Relaxed surfaces of Ba7B30 (P4/mmm)

Miller indices refer to the conventional cell with roughly a = 4.3 Å, c = 27.1 Å. A slab's termination, or an adsorbate's site, needn't be the most stable one. Unless it was free, the lattice is the bulk crystal's, which may come from another functional.

A (001) slab (30 B and 7 Ba atoms), relaxed in r2SCAN+rVV10 with the first 26 atoms held:
37
Lattice="4.2607 0 0 0 4.2607 0 0 0 39.9026" pbc="T T F"
B 2.13 0.877 12.938
B 0.877 2.13 12.938
B 3.384 2.13 12.938
B 2.13 3.384 12.938
B 2.13 2.13 14.199
Ba 0 0 15.1
B 2.13 2.13 15.952
B 2.13 0.875 17.206
B 0.875 2.13 17.206
B 3.386 2.13 17.206
B 2.13 3.386 17.206
B 2.13 2.13 18.461
Ba 0 0 19.343
B 2.13 2.13 20.209
B 2.13 0.875 21.464
B 0.875 2.13 21.464
B 3.386 2.13 21.464
B 2.13 3.386 21.464
B 2.13 2.13 22.719
Ba 0 0 23.585
B 2.13 2.13 24.468
B 2.13 0.875 25.723
B 0.875 2.13 25.723
B 3.386 2.13 25.723
B 2.13 3.386 25.723
B 2.13 2.13 26.977
Ba 2.13 2.13 8.151
Ba 0 0 10.961
B 2.13 2.13 11.66
Ba 0 0 27.845
B 2.13 2.13 28.733
B 2.13 0.876 29.995
B 0.876 2.13 29.995
B 3.385 2.13 29.995
B 2.13 3.385 29.995
B 2.13 2.13 31.261
Ba 0 0 32.089

A (100) slab (90 B and 21 Ba atoms), relaxed in r2SCAN+rVV10:
111
Lattice="4.2607 0 0 0 27.1288 0 0 0 28.5822" pbc="T T F"
Ba 0 16.823 7.78
Ba 0 20.975 7.814
Ba 0 25.238 7.929
B 2.13 18.753 8.583
B 2.13 22.998 8.702
B 2.13 0.056 8.907
B 2.13 4.378 9.175
B 2.13 8.777 9.353
Ba 2.13 12.927 9.494
B 2.13 17.456 9.796
B 0.877 18.723 9.854
B 3.384 18.723 9.854
B 2.13 19.971 9.877
B 2.13 21.71 9.939
B 2.13 1.326 10.041
B 0.875 22.956 9.969
B 3.386 22.956 9.969
B 2.13 24.197 10.019
B 0.858 0.065 10.07
B 3.403 0.065 10.07
B 2.13 3.032 10.096
B 0.828 4.36 10.146
B 3.432 4.36 10.146
B 2.13 25.911 10.083
B 2.13 5.677 10.162
B 2.13 7.371 10.226
B 0.828 8.677 10.308
B 3.432 8.677 10.308
B 2.13 10.048 10.379
B 2.13 18.663 11.106
B 2.13 22.916 11.236
B 2.13 0.044 11.288
B 2.13 4.33 11.318
B 2.13 8.631 11.468
Ba 0 16.549 11.89
Ba 0 20.796 12.059
Ba 0 2.152 12.17
Ba 0 25.034 12.153
Ba 0 6.44 12.286
Ba 0 10.66 12.423
B 2.13 18.609 12.86
B 2.13 22.881 12.993
B 2.13 0.022 13.055
B 2.13 4.295 13.094
B 2.13 8.597 13.241
B 2.13 17.292 14.065
B 0.873 18.569 14.103
B 3.387 18.569 14.103
B 2.13 19.838 14.15
B 2.13 21.597 14.213
B 0.872 22.857 14.241
B 3.388 22.857 14.241
B 0.87 0 14.291
B 3.39 0 14.291
B 2.13 1.262 14.308
B 2.13 3.013 14.319
B 0.872 4.272 14.341
B 3.388 4.272 14.341
Ba 2.13 13.564 14.291
B 2.13 24.116 14.263
B 2.13 25.867 14.274
B 2.13 5.531 14.369
B 2.13 7.291 14.433
B 0.873 8.559 14.479
B 3.387 8.559 14.479
B 2.13 9.837 14.518
B 2.13 18.532 15.342
B 2.13 22.834 15.488
B 2.13 27.107 15.528
B 2.13 4.248 15.59
B 2.13 8.52 15.722
Ba 0 16.469 16.159
Ba 0 20.689 16.296
Ba 0 2.095 16.429
Ba 0 24.976 16.412
Ba 0 6.333 16.523
Ba 0 10.58 16.692
B 2.13 18.498 17.114
B 2.13 4.213 17.346
B 2.13 22.799 17.265
B 2.13 27.085 17.294
B 2.13 8.466 17.476
B 2.13 17.081 18.203
B 0.828 18.452 18.274
B 3.432 18.452 18.274
B 2.13 19.757 18.356
B 2.13 21.452 18.42
B 0.828 22.769 18.436
B 3.432 22.769 18.436
B 2.13 1.218 18.5
B 2.13 24.097 18.487
B 2.13 25.802 18.541
B 0.858 27.064 18.512
B 3.403 27.064 18.512
B 2.13 2.932 18.563
B 0.875 4.173 18.613
B 3.386 4.173 18.613
B 2.13 5.419 18.643
B 2.13 7.157 18.705
B 0.877 8.405 18.728
B 3.384 8.405 18.728
B 2.13 9.673 18.786
Ba 2.13 14.202 19.088
B 2.13 18.351 19.229
B 2.13 22.751 19.407
B 2.13 27.073 19.675
B 2.13 4.13 19.88
B 2.13 8.376 19.999
Ba 0 1.89 20.653
Ba 0 6.154 20.768
Ba 0 10.306 20.802

A (113) slab (120 B and 28 Ba atoms), relaxed in r2SCAN+rVV10:
148
Lattice="6.0256 0 0 3.0128 28.5948 0 0 0 26.7536" pbc="T T F"
Ba 6.026 15.748 7.358
Ba 3.013 8.48 7.536
B 6.026 7.805 7.636
Ba 6.026 0.082 8.232
B 2.214 2.472 8.286
B 3.812 2.472 8.286
B 6.026 27.924 8.335
B 3.013 18.825 8.355
Ba 6.026 19.792 8.431
B 3.814 21.974 8.357
B 8.238 21.974 8.357
B 3.013 0.984 8.588
B 0.868 6.98 8.644
B 5.158 6.98 8.644
B 2.186 17.452 8.728
B 3.84 17.452 8.728
B 3.013 20.488 8.688
B 5.191 26.617 8.759
B 6.861 26.617 8.759
B 3.013 3.405 9.504
B 3.013 22.94 9.537
Ba 6.026 4.15 9.599
Ba 6.026 23.803 9.636
B 2.112 6.506 9.656
B 3.914 6.506 9.656
B 3.9 26.036 9.668
B 8.151 26.036 9.668
B 5.14 17.009 9.77
B 6.911 17.009 9.77
B 2.159 1.884 9.963
B 3.867 1.884 9.963
Ba 3.013 14.811 9.98
B 3.866 21.401 10.033
B 8.185 21.401 10.033
B 3.013 5.039 10.067
B 3.013 24.568 10.115
B 6.026 15.533 10.198
B 3.013 7.471 10.866
B 3.013 26.943 10.936
B 6.026 17.925 11.001
B 0.88 1.484 11.062
B 5.146 1.484 11.062
B 5.146 21.035 11.143
B 6.905 21.035 11.143
Ba 6.026 8.173 11.229
B 2.129 5.956 11.321
B 3.896 5.956 11.321
Ba 6.026 27.788 11.328
B 5.139 16.425 11.448
B 6.912 16.425 11.448
Ba 3.013 18.776 11.396
B 3.905 25.467 11.361
B 8.147 25.467 11.361
B 6.026 0.006 11.491
Ba 3.013 10.899 11.559
B 6.026 19.564 11.582
B 6.026 2.395 12.299
B 6.026 21.948 12.375
B 0.888 5.548 12.471
B 5.137 5.548 12.471
B 5.138 25.076 12.533
B 6.914 25.076 12.533
Ba 3.013 3.209 12.589
B 2.125 16.03 12.617
B 3.901 16.03 12.617
B 0.887 0.914 12.742
B 5.139 0.914 12.742
Ba 3.013 22.802 12.678
Ba 6.026 13.773 12.763
B 5.138 20.466 12.822
B 6.913 20.466 12.822
B 6.026 4.058 12.871
B 3.013 14.533 13.014
B 6.026 23.603 12.955
B 6.026 6.444 13.74
B 6.026 25.969 13.798
B 2.125 0.511 13.932
B 3.9 0.511 13.932
B 3.013 16.919 13.883
Ba 3.013 7.204 13.99
B 2.126 20.063 14.011
B 3.9 20.063 14.011
B 0.888 4.947 14.137
B 5.137 4.947 14.137
Ba 3.013 26.77 14.076
Ba 6.026 17.767 14.165
B 5.138 24.496 14.221
B 6.914 24.496 14.221
B 2.125 15.428 14.283
B 3.901 15.428 14.283
B 6.026 27.623 14.378
B 3.013 18.582 14.454
B 3.013 1.412 15.171
Ba 6.026 10.077 15.194
B 2.126 4.551 15.305
B 3.899 4.551 15.305
B 3.013 20.971 15.262
Ba 6.026 2.2 15.357
B 5.142 15.021 15.432
B 6.909 15.021 15.432
Ba 6.026 21.783 15.425
B 3.905 24.104 15.393
B 8.147 24.104 15.393
Ba 3.013 12.803 15.524
B 5.146 28.536 15.611
B 6.905 28.536 15.611
B 2.133 19.493 15.691
B 3.893 19.493 15.691
B 3.013 3.052 15.753
B 3.013 22.628 15.818
B 6.026 13.505 15.888
B 3.013 5.443 16.555
B 3.013 25.003 16.639
B 6.026 15.937 16.687
B 3.866 28.17 16.721
B 8.185 28.17 16.721
Ba 6.026 6.165 16.773
B 5.172 19.093 16.791
B 6.879 19.093 16.791
B 2.127 3.967 16.984
B 3.898 3.967 16.984
B 5.125 14.47 17.098
B 6.927 14.47 17.098
B 3.9 23.535 17.086
B 8.151 23.535 17.086
Ba 6.026 25.769 17.117
Ba 3.013 16.826 17.155
B 6.026 17.572 17.25
B 3.013 26.631 17.217
B 0.827 3.524 18.025
B 5.199 3.524 18.025
B 5.191 22.955 17.995
B 6.861 22.955 17.995
B 6.026 0.488 18.066
B 2.145 13.996 18.11
B 3.88 13.996 18.11
B 6.026 19.993 18.165
Ba 3.013 1.184 18.322
B 6.026 2.151 18.399
B 6.026 21.647 18.419
B 3.814 27.597 18.397
B 8.238 27.597 18.397
B 5.227 18.504 18.467
B 6.824 18.504 18.467
Ba 3.013 20.894 18.522
B 3.013 13.172 19.118
Ba 6.026 12.497 19.218
Ba 3.013 5.229 19.396

A (102) slab (90 B and 21 Ba atoms), relaxed in r2SCAN+rVV10:
111
Lattice="4.2607 0 0 0 28.4357 0 0 0 31.4324" pbc="T T F"
B 2.13 17.408 8.089
B 2.13 15.898 8.67
B 0.834 17.217 9.034
B 3.427 17.217 9.034
B 2.13 18.447 9.406
B 2.13 21.622 9.42
B 2.13 20.066 9.892
Ba 0 14.605 10.105
B 2.13 16.872 10.163
B 0.829 21.306 10.34
B 3.432 21.306 10.34
Ba 0 27.921 10.386
B 2.13 25.758 10.656
B 2.13 22.561 10.753
B 2.13 24.179 11.276
Ba 2.13 11.475 11.43
B 2.13 20.927 11.45
Ba 0 18.594 11.618
Ba 0 3.51 11.719
B 0.856 25.356 11.737
B 3.405 25.356 11.737
B 2.13 16.243 11.795
B 2.13 1.323 11.875
B 2.13 26.559 12.187
B 2.13 14.63 12.566
B 2.13 28.188 12.708
Ba 0 7.377 12.882
B 2.13 24.961 12.884
B 0.873 15.841 12.964
B 3.388 15.841 12.964
Ba 0 22.661 12.984
B 0.875 0.934 13.082
B 3.386 0.934 13.082
B 2.13 20.334 13.124
B 2.13 5.343 13.195
B 2.13 17.048 13.371
B 2.13 2.116 13.478
B 2.13 18.733 13.902
B 2.13 3.77 14.006
B 2.13 15.457 14.158
B 2.13 0.541 14.286
B 0.873 19.928 14.305
B 3.388 19.928 14.305
B 0.877 4.963 14.399
B 3.383 4.963 14.399
Ba 0 13.288 14.381
Ba 0 26.671 14.432
B 2.13 24.369 14.549
B 2.13 21.119 14.714
B 2.13 6.192 14.759
B 2.13 22.774 15.299
B 2.13 19.525 15.486
B 2.13 4.597 15.596
Ba 0 17.244 15.64
Ba 2.13 9.749 15.716
B 0.87 23.967 15.716
B 3.39 23.967 15.716
Ba 0 2.254 15.792
B 2.13 14.901 15.836
B 2.13 28.408 15.946
B 2.13 25.16 16.134
B 2.13 13.306 16.673
B 2.13 26.814 16.718
B 2.13 23.564 16.883
B 0.877 14.535 17.033
B 3.383 14.535 17.033
Ba 0 21.263 17
Ba 0 6.21 17.051
B 2.13 18.957 17.146
B 0.873 28.005 17.127
B 3.388 28.005 17.127
B 2.13 4.041 17.274
B 2.13 15.727 17.426
B 2.13 0.765 17.53
B 2.13 17.381 17.955
B 2.13 2.45 18.061
B 2.13 14.155 18.237
B 2.13 27.6 18.308
B 0.875 18.564 18.35
B 3.386 18.564 18.35
Ba 0 25.273 18.448
B 0.873 3.656 18.468
B 3.388 3.656 18.468
B 2.13 22.973 18.549
Ba 0 12.12 18.551
B 2.13 19.746 18.724
B 2.13 4.868 18.866
B 2.13 21.374 19.245
B 2.13 3.255 19.637
B 2.13 18.175 19.557
Ba 0 15.987 19.713
B 0.856 22.577 19.695
B 3.405 22.577 19.695
Ba 0 0.904 19.814
Ba 2.13 8.023 20.002
B 2.13 27.007 19.983
B 2.13 23.755 20.156
B 2.13 25.372 20.679
B 2.13 22.176 20.777
Ba 0 20.013 21.046
B 0.829 26.627 21.093
B 3.432 26.627 21.093
B 2.13 2.626 21.27
Ba 0 4.893 21.327
B 2.13 27.867 21.541
B 2.13 1.051 22.026
B 2.13 26.311 22.012
B 0.834 2.281 22.399
B 3.427 2.281 22.399
B 2.13 3.6 22.762
B 2.13 2.09 23.343

A (203) slab (150 B and 35 Ba atoms), relaxed in r2SCAN+rVV10 with the first 104 atoms held:
185
Lattice="4.2607 0 0 0 55.7429 0 0 0 30.4453" pbc="T T F"
B 2.13 25.63 12.297
B 2.13 31.283 12.34
B 2.13 44.713 12.414
Ba 0 4.241 12.535
B 2.13 50.377 12.46
Ba 0 23.364 12.663
B 2.13 32.989 12.741
Ba 0 42.554 12.806
B 2.13 1.991 12.903
B 2.13 52.079 12.861
B 2.13 15.4 12.975
B 2.13 21.083 13.024
B 0.877 34.217 13.031
B 3.384 34.217 13.031
B 0.875 53.3 13.149
B 3.386 53.3 13.149
B 0.877 16.641 13.267
B 3.384 16.641 13.267
B 2.13 29.775 13.274
B 2.13 35.458 13.323
B 2.13 48.867 13.395
B 2.13 54.522 13.437
Ba 0 8.303 13.492
B 2.13 17.869 13.557
Ba 0 27.493 13.635
B 2.13 0.481 13.838
Ba 0 46.617 13.763
B 2.13 6.145 13.884
B 2.13 19.575 13.959
B 2.13 25.228 14.001
B 0.875 1.703 14.126
B 3.386 1.703 14.126
B 2.13 44.311 14.121
B 0.875 20.795 14.246
B 3.386 20.795 14.246
Ba 2.13 39.12 14.186
B 2.13 33.93 14.251
B 2.13 2.923 14.413
B 2.13 53.012 14.371
B 2.13 16.353 14.488
B 2.13 22.017 14.534
Ba 0 31.624 14.609
Ba 0 50.747 14.736
B 2.13 4.629 14.815
Ba 0 14.195 14.88
B 2.13 23.719 14.935
B 2.13 29.374 14.977
B 2.13 42.783 15.049
B 0.877 5.857 15.104
B 3.384 5.857 15.104
B 2.13 48.466 15.097
B 0.875 24.94 15.223
B 3.386 24.94 15.223
B 2.13 1.415 15.348
B 0.877 44.024 15.341
B 3.384 44.024 15.341
B 2.13 7.098 15.397
B 2.13 20.507 15.468
B 2.13 26.162 15.51
Ba 0 35.686 15.566
B 2.13 45.252 15.63
Ba 0 54.876 15.709
Ba 0 18.257 15.837
B 2.13 27.864 15.911
B 2.13 33.527 15.958
B 2.13 46.958 16.032
B 2.13 52.611 16.074
B 2.13 15.951 16.194
B 0.875 29.086 16.199
B 3.386 29.086 16.199
B 2.13 5.57 16.325
Ba 2.13 10.76 16.259
B 0.875 48.178 16.32
B 3.386 48.178 16.32
B 2.13 24.653 16.445
B 2.13 30.306 16.487
B 2.13 43.736 16.561
B 2.13 49.4 16.607
Ba 0 3.264 16.682
Ba 0 22.387 16.81
B 2.13 32.012 16.889
Ba 0 41.577 16.953
B 2.13 51.102 17.008
B 2.13 1.014 17.051
B 2.13 14.423 17.122
B 2.13 20.106 17.171
B 0.877 33.24 17.178
B 3.384 33.24 17.178
B 0.875 52.323 17.296
B 3.386 52.323 17.296
B 0.877 15.664 17.415
B 3.384 15.664 17.415
B 2.13 28.798 17.421
B 2.13 34.481 17.47
B 2.13 47.89 17.542
Ba 0 7.326 17.639
B 2.13 53.545 17.584
B 2.13 16.892 17.704
Ba 0 26.516 17.783
Ba 0 45.64 17.91
B 2.13 5.168 18.031
B 2.13 55.247 17.985
B 2.13 18.598 18.106
B 2.13 24.251 18.148
B 2.13 17.695 8.263
Ba 0 43.862 8.628
B 2.13 16.249 8.993
B 0.833 17.603 9.222
B 3.427 17.603 9.222
B 2.13 22.002 9.198
B 2.13 18.855 9.474
Ba 0 28.35 9.511
Ba 0 47.66 9.678
B 2.13 20.503 9.817
Ba 2.13 40.584 9.856
B 2.13 26.217 9.99
B 2.13 45.333 9.98
B 0.83 21.779 10.145
B 3.431 21.779 10.145
B 2.13 17.367 10.377
B 2.13 23.061 10.431
Ba 0 32.534 10.479
Ba 0 15.145 10.576
Ba 0 51.716 10.627
B 2.13 24.715 10.777
B 2.13 30.348 10.807
B 2.13 43.788 10.862
B 2.13 49.455 10.934
B 0.857 25.929 11.114
B 3.404 25.929 11.114
B 0.874 45.03 11.202
B 3.386 45.03 11.202
B 2.13 21.506 11.29
B 2.13 27.169 11.435
Ba 0 36.532 11.386
B 2.13 46.257 11.486
Ba 0 0.11 11.612
Ba 0 19.22 11.682
B 2.13 28.851 11.781
B 2.13 34.503 11.806
B 2.13 47.946 11.885
B 2.13 53.587 11.928
Ba 2.13 12.235 11.967
B 0.875 30.069 12.044
B 3.386 30.069 12.044
B 2.13 16.921 12.067
B 0.874 49.166 12.169
B 3.386 49.166 12.169
B 0.833 0.771 18.218
B 3.428 0.771 18.218
B 0.833 19.866 18.34
B 3.428 19.866 18.34
B 2.13 15.394 18.383
B 2.13 32.964 18.381
B 2.13 52.069 18.425
B 2.13 2.045 18.528
Ba 2.13 37.656 18.537
B 2.13 21.128 18.614
Ba 0 30.678 18.765
B 2.13 3.679 18.909
Ba 0 49.863 18.86
B 2.13 22.734 19.004
B 2.13 0.571 19.19
B 0.831 4.93 19.169
B 3.429 4.93 19.169
B 2.13 28.423 19.156
B 2.13 19.667 19.305
B 0.831 23.997 19.306
B 3.43 23.997 19.306
B 2.13 6.28 19.384
B 2.13 25.261 19.6
Ba 0 34.758 19.865
B 2.13 26.879 19.997
B 2.13 4.834 20.125
B 2.13 32.538 20.068
B 2.13 23.772 20.253
B 0.83 28.144 20.3
B 3.431 28.144 20.3
B 2.13 29.415 20.631
B 2.13 31.058 20.982
B 2.13 27.913 21.249
B 0.833 32.311 21.226
B 3.428 32.311 21.226
B 2.13 33.668 21.442
B 2.13 32.226 22.184

A (112) slab (120 B and 28 Ba atoms), relaxed in r2SCAN+rVV10 with the first 56 atoms held:
148
Lattice="6.0256 0 0 0 27.7899 0 0 0 27.3971" pbc="T T F"
B 0.886 6.172 11.598
B 5.139 6.172 11.598
B 3.013 23.952 11.553
Ba 0 11.282 11.825
B 2.125 20.827 11.768
B 3.901 20.827 11.768
B 2.125 1.737 11.881
B 3.901 1.737 11.881
B 0.886 16.392 12.052
B 5.139 16.392 12.052
B 3.013 26.402 12.097
Ba 0 27.247 12.285
B 3.013 0.319 12.476
Ba 3.013 14.236 12.481
B 0 14.955 12.64
B 2.125 24.984 12.691
B 3.901 24.984 12.691
B 2.126 5.903 12.808
B 3.899 5.903 12.808
B 3.013 2.768 13.02
B 0.888 20.559 12.976
B 5.138 20.559 12.976
Ba 0 3.6 13.205
B 0 17.431 13.19
B 3.013 4.479 13.4
Ba 3.013 18.31 13.386
B 2.125 1.352 13.615
B 3.901 1.352 13.615
B 0 19.142 13.57
B 0.886 16.007 13.782
B 5.139 16.007 13.782
B 3.013 6.956 13.95
B 0.888 24.716 13.899
B 5.138 24.716 13.899
Ba 0 7.674 14.11
B 0 21.591 14.114
Ba 3.013 22.453 14.306
B 2.126 5.519 14.539
B 3.899 5.519 14.539
B 0 23.299 14.494
B 0.888 20.174 14.709
B 5.138 20.174 14.709
B 0.888 1.084 14.822
B 5.138 1.084 14.822
Ba 3.013 10.629 14.766
B 2.126 15.739 14.993
B 3.899 15.739 14.993
B 0 25.749 15.038
Ba 3.013 26.594 15.226
Ba 0 13.583 15.422
B 0 27.456 15.417
B 3.013 14.302 15.582
B 0.888 24.331 15.632
B 5.138 24.331 15.632
B 0.886 5.25 15.749
B 5.139 5.25 15.749
Ba 3.013 16.268 6.624
Ba 0 8.418 7.741
B 3.013 7.707 7.787
B 0.801 26.016 8.076
B 5.225 26.016 8.076
B 0.751 17.133 8.173
B 5.275 17.133 8.173
Ba 3.013 23.681 8.313
B 0 22.907 8.462
B 0 24.579 8.547
B 2.146 6.913 8.824
B 3.88 6.913 8.824
B 0.795 2.376 9.009
B 5.231 2.376 9.009
B 0.845 21.681 9.048
B 5.18 21.681 9.048
B 2.125 17.028 9.129
B 3.901 17.028 9.129
Ba 3.013 0.126 9.186
B 0 27.076 9.172
B 0 0.946 9.537
Ba 0 14.738 9.612
B 3.013 15.607 9.701
B 0.854 25.626 9.811
B 5.172 25.626 9.811
B 0.901 6.53 9.876
B 5.124 6.53 9.876
B 2.124 21.193 10.02
B 3.902 21.193 10.02
B 0 3.451 10.095
Ba 3.013 4.217 10.129
B 3.013 18.086 10.253
Ba 0 19.028 10.339
B 0 5.13 10.462
B 3.013 19.789 10.628
B 0.851 1.994 10.743
B 5.174 1.994 10.743
B 2.125 16.65 10.852
B 3.9 16.65 10.852
B 0 7.619 10.97
B 2.135 25.368 10.955
B 3.89 25.368 10.955
B 3.013 22.243 11.182
Ba 3.013 8.369 11.252
Ba 0 23.134 11.471
B 2.118 19.907 15.926
B 3.908 19.907 15.926
B 0 2.124 15.976
Ba 3.013 2.933 16.057
B 3.013 16.787 16.112
Ba 0 17.621 16.197
B 0 3.846 16.355
B 3.013 18.485 16.498
B 0.878 0.704 16.556
B 5.148 0.704 16.556
B 2.139 15.37 16.729
B 3.887 15.37 16.729
B 2.162 24.074 16.772
B 3.864 24.074 16.772
B 0 6.332 16.856
B 3.013 20.926 17.065
Ba 3.013 6.946 17.153
Ba 0 21.759 17.433
B 3.013 22.606 17.437
B 0.875 4.914 17.506
B 5.151 4.914 17.506
B 2.157 0.445 17.697
B 3.868 0.445 17.697
B 2.134 19.502 17.667
B 3.891 19.502 17.667
B 0.931 15.085 17.925
B 5.094 15.085 17.925
B 3.013 25.128 17.981
Ba 0 9.617 18.13
Ba 0 25.938 18.327
B 3.013 26.793 18.345
Ba 3.013 13.03 18.392
B 0 13.797 18.431
B 2.2 4.495 18.471
B 3.825 4.495 18.471
B 2.218 23.699 18.505
B 3.807 23.699 18.505
B 0.809 19.066 18.635
B 5.216 19.066 18.635
B 3.013 1.521 18.936
B 0 16.142 18.862
B 3.013 3.19 19.001
Ba 0 2.434 19.191
B 0 17.76 19.226
Ba 3.013 17.11 19.275
B 2.212 0.081 19.43
B 3.814 0.081 19.43

A (101) slab (90 B and 21 Ba atoms), relaxed in r2SCAN+rVV10 with the first 53 atoms held:
111
Lattice="4.2607 0 0 0 27.4613 0 0 0 30.5193" pbc="T T F"
B 2.13 22.068 12.219
B 0.875 3.216 12.3
B 3.386 3.216 12.3
B 2.13 4.454 12.495
B 2.13 6.185 12.767
Ba 0 19.851 12.757
B 2.13 26.275 12.88
B 0.877 7.432 12.963
B 3.384 7.432 12.963
B 2.13 8.692 13.16
B 2.13 17.58 13.287
Ba 0 24.044 13.415
B 2.13 3.021 13.541
Ba 2.13 12.409 13.744
B 2.13 21.796 13.947
Ba 0 0.773 14.073
B 2.13 7.237 14.201
B 2.13 16.125 14.328
B 0.877 17.385 14.526
B 3.384 17.385 14.526
B 2.13 26.003 14.609
Ba 0 4.966 14.732
B 2.13 18.632 14.722
B 2.13 20.363 14.993
B 0.875 21.601 15.188
B 3.386 21.601 15.188
B 2.13 2.749 15.269
Ba 0 9.088 15.379
B 2.13 22.841 15.383
B 2.13 24.569 15.654
B 2.13 17.191 15.764
B 0.875 25.809 15.849
B 3.386 25.809 15.849
B 2.13 6.965 15.933
B 2.13 27.048 16.043
B 2.13 1.315 16.315
Ba 0 15.068 16.318
B 2.13 21.407 16.428
B 0.875 2.555 16.51
B 3.386 2.555 16.51
B 2.13 3.793 16.704
B 2.13 5.524 16.976
Ba 0 19.19 16.966
B 2.13 25.614 17.089
B 0.877 6.771 17.172
B 3.384 6.771 17.172
B 2.13 8.03 17.37
B 2.13 16.919 17.496
Ba 0 23.383 17.624
B 2.13 2.36 17.75
Ba 2.13 11.747 17.953
B 2.13 21.135 18.157
Ba 0 0.112 18.282
Ba 0 16.728 7.833
Ba 0 20.61 8.601
B 2.13 18.297 9.068
Ba 0 24.732 9.241
Ba 2.13 13.544 9.328
B 2.13 22.477 9.721
Ba 0 1.426 9.893
B 2.13 16.82 10.062
B 0.876 18.083 10.31
B 3.385 18.083 10.31
B 2.13 26.674 10.378
B 2.13 19.328 10.504
Ba 0 5.58 10.556
B 2.13 21.044 10.781
B 2.13 3.419 11.043
B 0.876 22.283 10.975
B 3.385 22.283 10.975
Ba 0 9.616 11.148
B 2.13 23.516 11.171
B 2.13 25.239 11.438
B 2.13 17.857 11.539
B 0.876 26.477 11.633
B 3.385 26.477 11.633
B 2.13 7.623 11.72
B 2.13 0.253 11.827
B 2.13 1.98 12.097
Ba 0 15.741 12.128
B 2.13 6.59 18.392
B 2.13 15.338 18.37
B 0.83 16.701 18.643
B 3.431 16.701 18.643
B 2.13 25.341 18.839
B 2.13 17.969 18.886
Ba 0 4.344 18.951
B 2.13 19.637 19.147
B 0.831 20.936 19.328
B 3.43 20.936 19.328
B 2.13 2.107 19.507
B 2.13 22.224 19.539
B 2.13 16.45 19.566
Ba 0 8.542 19.733
B 2.13 23.87 19.802
B 0.83 25.155 20.005
B 3.43 25.155 20.005
B 2.13 6.29 20.103
B 2.13 26.446 20.21
B 2.13 20.787 20.293
B 2.13 0.633 20.468
B 0.83 1.917 20.67
B 3.431 1.917 20.67
B 2.13 3.214 20.901
B 2.13 25.007 20.967
B 2.13 4.881 21.122
B 0.833 6.156 21.274
B 3.428 6.156 21.274
B 2.13 7.508 21.392
B 2.13 1.766 21.634
B 2.13 6.128 22.238
